Relaxed structures: Fd-3m Bi2Ir2O7(111) on R3m InSe(0001)

1 cell of Bi2Ir2O7(111) on 3 of InSe(0001), with [1-10] along [10-10]; the film is strained by −4.4% and −4.4% in the plane and +3.9% along its normal. The learned potential PET-MAD placed the film on the substrate, for up to three pairs of terminations. DFT then relaxed up to 6 Å on each side of the interface, with the rest of the substrate held and the rest of the film rigid, and the same atoms of each slab alone.

The interface (8 Bi, 18 In, 8 Ir, 28 O and 18 Se atoms), relaxed in r2SCAN+rVV10:
80
Lattice="0 6.9663 0 -6.033 -3.4832 0 0 0 50.4" pbc="T T F"
Se -6.028 -3.477 7.385
Se -4.017 0.006 7.385
Se -2.006 3.489 7.385
In -6.028 -1.155 8.658
In -2.006 -1.155 8.658
In -4.017 2.328 8.658
In -2.011 -1.161 11.453
In -4.022 2.322 11.453
In 0 2.322 11.453
Se -4.022 0 12.724
Se 0 0 12.724
Se -2.011 3.483 12.724
Se -2.011 -1.161 15.828
Se -4.022 2.322 15.828
Se 0 2.322 15.828
In -4.022 -2.322 17.098
In -2.011 1.161 17.098
In 0 4.644 17.098
In -4.022 -2.322 19.886
In -2.011 1.161 19.886
In 0 4.644 19.886
Se -2.011 -1.161 21.156
Se -4.022 2.322 21.156
Se 0 2.322 21.156
Se -4.022 -2.322 24.26
Se -2.011 1.161 24.26
Se 0 4.644 24.26
In -4.026 -0.021 25.506
In -6.009 3.49 25.513
In -2.032 3.501 25.551
In -4.016 -0.083 28.29
In -5.907 3.537 28.301
In -2.108 3.582 28.368
Se -1.993 1.163 29.386
Se -6.004 1.167 29.475
Se -4.045 -2.257 29.915
O -4.462 2.542 31.982
O -1.925 4.01 31.977
O -1.999 1.204 32.242
Bi -0.823 6.131 32.345
Ir -3.804 4.331 32.471
Ir -3.828 0.93 32.747
Ir -0.847 2.651 32.745
O -5.643 -2.347 33.143
O -3.129 -0.897 33.136
O -5.705 0.658 33.225
O -3.577 3.944 34.517
O -0.811 6.112 34.455
O -3.605 1.002 34.678
O -1.022 2.494 34.678
Bi -5.744 -2.732 35.587
Bi -2.746 -1 35.597
Ir -2.739 2.485 35.649
Bi -5.815 0.848 35.719
O -4.803 -0.897 36.457
O -1.912 1.052 36.733
O -4.389 2.493 36.734
O -1.922 3.917 36.734
O -5.928 -3.015 38.176
O -2.416 -0.991 38.17
O -5.927 1.036 38.17
Ir -1.742 0.753 38.733
Ir -4.755 2.493 38.732
Ir -1.742 4.232 38.728
Bi -4.759 -0.989 38.816
O -3.586 1.04 39.294
O -1.067 2.493 39.288
O -3.586 3.946 39.289
O -1.559 0.443 40.692
O -5.114 2.494 40.694
O -1.563 4.546 40.69
O -4.763 -0.991 40.996
Ir -0.734 5.976 41.764
Bi -3.731 0.791 41.923
Bi -0.787 2.491 41.917
Bi -3.728 4.192 41.917
O -5.91 -2.988 42.736
O -2.454 -0.993 42.734
O -5.912 1.001 42.733
O -2.753 2.495 43.003

The strained slab of Fd-3m Bi2Ir2O7(111) alone (8 Bi, 8 Ir and 28 O atoms), relaxed in r2SCAN+rVV10:
44
Lattice="0 6.9663 0 -6.033 -3.4832 0 0 0 25.6" pbc="T T F"
O -1.924 1.118 7.328
O -4.383 2.539 7.327
O -1.919 3.966 7.322
Bi -0.73 6.026 7.656
Ir -3.725 0.839 7.997
Ir -0.777 2.542 7.992
Ir -3.723 4.244 7.991
O -5.609 -2.426 8.535
O -3.037 -0.941 8.533
O -5.611 0.544 8.533
O -0.732 6.022 9.757
O -3.596 1.06 9.954
O -1.037 2.538 9.952
O -3.596 4.016 9.951
Bi -5.78 -2.722 10.954
Bi -2.7 -0.945 10.96
Bi -5.781 0.834 10.959
Ir -2.744 2.537 10.963
O -4.752 -0.941 11.749
O -1.922 1.113 12.055
O -4.388 2.537 12.054
O -1.921 3.96 12.054
O -5.925 -2.973 13.497
O -2.414 -0.949 13.49
O -5.925 1.078 13.49
Ir -1.74 4.274 14.049
Bi -4.756 -0.947 14.137
Ir -1.739 0.795 14.053
Ir -4.752 2.535 14.052
O -3.583 1.082 14.614
O -1.064 2.535 14.608
O -3.584 3.988 14.609
O -1.556 0.485 16.013
O -5.111 2.536 16.015
O -1.561 4.588 16.01
O -4.76 -0.948 16.316
Ir -0.732 6.018 17.085
Bi -3.728 0.833 17.244
Bi -0.784 2.534 17.237
Bi -3.725 4.234 17.237
O -5.907 -2.946 18.056
O -2.451 -0.951 18.054
O -5.91 1.044 18.053
O -2.751 2.537 18.323

The interface (8 Bi, 18 In, 8 Ir, 28 O and 18 Se atoms), relaxed in r2SCAN+rVV10:
80
Lattice="0 6.9663 0 -6.033 -3.4832 0 0 0 50.4" pbc="T T F"
Se -6.028 -3.477 7.261
Se -4.017 0.006 7.261
Se -2.006 3.489 7.261
In -6.028 -1.155 8.534
In -2.006 -1.155 8.534
In -4.017 2.328 8.534
In -2.011 -1.161 11.33
In -4.022 2.322 11.33
In 0 2.322 11.33
Se -4.022 0 12.6
Se 0 0 12.6
Se -2.011 3.483 12.6
Se -2.011 -1.161 15.704
Se -4.022 2.322 15.704
Se 0 2.322 15.704
In -4.022 -2.322 16.974
In -2.011 1.161 16.974
In 0 4.644 16.974
In -4.022 -2.322 19.762
In -2.011 1.161 19.762
In 0 4.644 19.762
Se -2.011 -1.161 21.033
Se -4.022 2.322 21.033
Se 0 2.322 21.033
Se -4.022 -2.322 24.137
Se -2.011 1.161 24.137
Se 0 4.644 24.137
In -6.031 -3.483 25.399
In -4.023 0 25.389
In -2.012 3.483 25.42
In -4.023 -0.002 28.163
In -6.023 3.477 28.178
In -2.003 3.485 28.227
Se -2.005 1.131 29.439
Se -4.034 -2.308 29.455
Se -6.01 1.171 29.453
O -5.756 3.413 32.183
O -2.556 4.897 32.346
O -2.592 1.953 32.363
O -0.013 3.396 32.355
Bi -4.75 -1.838 33.177
Bi -1.697 -0.064 33.19
Bi -4.76 1.699 33.203
Ir -1.721 3.416 33.342
O -3.74 -0.071 34.177
O -0.889 1.966 34.38
O -3.391 3.421 34.382
O -0.885 4.865 34.379
O -4.899 -2.085 35.781
O -1.402 -0.067 35.775
O -4.896 1.954 35.773
Bi -3.734 -0.069 36.326
Ir -0.714 1.669 36.344
Ir -3.738 3.419 36.344
Ir -0.713 5.161 36.344
O -2.568 1.952 36.909
O -0.029 3.413 36.908
O -2.569 4.882 36.91
O -0.537 1.365 38.345
O -4.09 3.415 38.345
O -0.539 5.46 38.341
O -3.737 -0.071 38.699
Ir -5.747 3.412 39.444
Bi -5.803 -0.072 39.469
Bi -2.706 1.72 39.463
Bi -2.704 5.107 39.466
O -4.898 -2.087 40.48
O -1.409 -0.068 40.477
O -4.898 1.946 40.481
O -1.726 3.412 40.694
O -2.873 -1.561 41.942
O -5.459 -0.069 41.941
O -2.872 1.428 41.95
Ir -4.773 -1.865 42.439
Ir -1.657 -0.068 42.439
Ir -4.774 1.729 42.441
Bi -1.73 3.412 42.797
O -0.526 1.342 43.146
O -4.116 3.415 43.143
O -0.527 5.488 43.141

The strained slab of Fd-3m Bi2Ir2O7(111) alone (8 Bi, 8 Ir and 28 O atoms), relaxed in r2SCAN+rVV10:
44
Lattice="0 6.9663 0 -6.033 -3.4832 0 0 0 25.6" pbc="T T F"
O -5.735 3.426 7.347
O -2.574 1.933 7.513
O -0.001 3.416 7.513
O -2.576 4.903 7.513
Bi -1.687 -0.062 8.344
Bi -4.745 1.704 8.342
Bi -4.747 -1.83 8.353
Ir -1.715 3.42 8.494
O -3.725 -0.059 9.335
O -0.883 1.972 9.535
O -3.386 3.417 9.535
O -0.88 4.868 9.534
O -4.891 -2.081 10.934
O -1.395 -0.061 10.931
O -4.891 1.957 10.931
Bi -3.726 -0.061 11.481
Ir -0.707 1.674 11.498
Ir -3.731 3.421 11.498
Ir -0.708 5.166 11.498
O -2.561 1.956 12.065
O -0.024 3.419 12.062
O -2.563 4.885 12.062
O -0.53 1.372 13.5
O -4.083 3.422 13.5
O -0.532 5.466 13.496
O -3.731 -0.065 13.854
Bi -5.796 -0.066 14.623
Bi -2.699 1.727 14.618
Ir -5.74 3.418 14.599
Bi -2.698 5.114 14.621
O -4.891 -2.081 15.635
O -1.403 -0.062 15.632
O -4.891 1.952 15.636
O -1.72 3.418 15.849
O -2.866 -1.555 17.097
O -5.452 -0.063 17.096
O -2.865 1.434 17.104
Ir -4.766 -1.858 17.594
Ir -1.65 -0.062 17.594
Ir -4.767 1.736 17.595
Bi -1.723 3.419 17.951
O -0.519 1.348 18.301
O -4.109 3.421 18.298
O -0.521 5.494 18.295
